Relaxed crystal structures

Ga2GeTe (P-4m2), relaxed in r2SCAN:
{"group": "P-4m2", "cell": {"a": 4.224, "c": 5.933}, "sites": [["Ge", "1a", 0, 0, 0], ["Te", "1c", 0.5, 0.5, 0.5], ["Ga", "2g", 0, 0.5, 0.2079]]}

Ga2GeTe4 (P-3m1), relaxed in r2SCAN:
{"group": "P-3m1", "cell": {"a": 4.215, "c": 14.542}, "sites": [["Ge", "1a", 0, 0, 0], ["Te", "2d", "1/3", "2/3", 0.1137], ["Ga", "2d", "1/3", "2/3", 0.2894], ["Te", "2d", "2/3", "1/3", 0.371]]}

GaGeTe (P-3m1), relaxed in r2SCAN+rVV10:
{"group": "P-3m1", "cell": {"a": 4.047, "c": 12.514}, "sites": [["Ge", "2d", "1/3", "2/3", 0.032], ["Ga", "2d", "1/3", "2/3", 0.2258], ["Te", "2c", 0, 0, 0.3271]]}
